Relaxed structures: BaPbHf2O6

In BaPbHf2O6, a fraction x of the Hf atoms was replaced by Zr. Every composition used one cell of 10 atoms with 2 of these sites, and the atoms and the lattice relaxed.

BaPbHf2O6 (Imm2), relaxed in HSE06 (VASP):
{"group": "Imm2", "cell": {"a": 5.851, "b": 8.27, "c": 5.901}, "sites": [["Ba", "2a", 0, 0, 0.0012], ["Hf", "4d", 0, 0.2469, 0.4959], ["O", "2a", 0, 0, 0.4652], ["O", "2b", 0, 0.5, 0.4765], ["O", "8e", 0.243, 0.2636, 0.2288], ["Pb", "2b", 0, 0.5, 0.0583]]}

BaPbHf2O6 (Imm2), relaxed in PBEsol (VASP):
{"group": "Imm2", "cell": {"a": 5.836, "b": 8.238, "c": 5.885}, "sites": [["Ba", "2a", 0, 0, 0.9999], ["Hf", "4d", 0, 0.2473, 0.4959], ["O", "2a", 0, 0, 0.4568], ["O", "2b", 0, 0.5, 0.4874], ["O", "8e", 0.2429, 0.2674, 0.2297], ["Pb", "2b", 0, 0.5, 0.0537]]}

BaPbHf2O6 (Imm2), relaxed in r2SCAN (VASP):
{"group": "Imm2", "cell": {"a": 5.859, "b": 8.279, "c": 5.903}, "sites": [["Ba", "2a", 0, 0, 0.0002], ["Hf", "4d", 0, 0.2472, 0.4959], ["O", "2a", 0, 0, 0.4666], ["O", "2b", 0, 0.5, 0.4783], ["O", "8e", 0.2431, 0.2632, 0.2292], ["Pb", "2b", 0, 0.5, 0.0544]]}

BaPbHf2O6 (Imm2), relaxed in LDA (SIESTA):
{"group": "Imm2", "cell": {"a": 5.786, "b": 8.15, "c": 5.813}, "sites": [["Ba", "2a", 0, 0, 0.9921], ["Hf", "4d", 0, 0.2498, 0.4925], ["O", "2a", 0, 0, 0.4506], ["O", "2b", 0, 0.5, 0.5412], ["O", "8e", 0.2425, 0.2763, 0.2324], ["Pb", "2b", 0, 0.5, 0.0098]]}

BaPbHfZrO6 (Cm), relaxed in PBEsol (VASP):
{"group": "Cm", "cell": {"a": 10.153, "b": 5.862, "c": 5.923, "beta": 125.51}, "sites": [["Ba", "2a", 0.4992, 0.5, 0.998], ["Hf", "2a", 0.2527, 0.5, 0.2565], ["O", "2a", 0.0015, 0.5, 0.0154], ["O", "2a", 0.4991, 0.5, 0.5479], ["O", "4b", 0.232, 0.258, 0.5012], ["O", "4b", 0.2706, 0.2434, 0.0435], ["Pb", "2a", 0.4959, 0, 0.437], ["Zr", "2a", 0.2463, 0, 0.7477]]}

BaPbHfZrO6 (Cm), relaxed in LDA (SIESTA):
{"group": "Cm", "cell": {"a": 10.044, "b": 5.808, "c": 5.841, "beta": 125.5}, "sites": [["Ba", "2a", 0, 0, 0.0081], ["Hf", "2a", 0.2502, 0.5, 0.2575], ["O", "2a", 0.0014, 0.5, 0.9543], ["O", "2a", 0.4988, 0.5, 0.5536], ["O", "4b", 0.2206, 0.2591, 0.4872], ["O", "4b", 0.2797, 0.2432, 0.0496], ["Pb", "2a", 0.4993, 0, 0.4881], ["Zr", "2a", 0.2497, 0, 0.7567]]}

BaPbZr2O6 (Imm2), relaxed in PBEsol (VASP):
{"group": "Imm2", "cell": {"a": 5.89, "b": 8.284, "c": 5.961}, "sites": [["Ba", "2a", 0, 0, 0.0019], ["O", "2a", 0, 0, 0.4445], ["O", "2b", 0, 0.5, 0.4872], ["O", "8e", 0.2425, 0.2721, 0.2283], ["Pb", "2b", 0, 0.5, 0.0632], ["Zr", "4d", 0, 0.2463, 0.499]]}

BaPbZr2O6 (Imm2), relaxed in LDA (SIESTA):
{"group": "Imm2", "cell": {"a": 5.831, "b": 8.202, "c": 5.872}, "sites": [["Ba", "2a", 0, 0, 0.9917], ["O", "2a", 0, 0, 0.4402], ["O", "2b", 0, 0.5, 0.5516], ["O", "8e", 0.2415, 0.2826, 0.2311], ["Pb", "2b", 0, 0.5, 0.0135], ["Zr", "4d", 0, 0.2496, 0.4933]]}
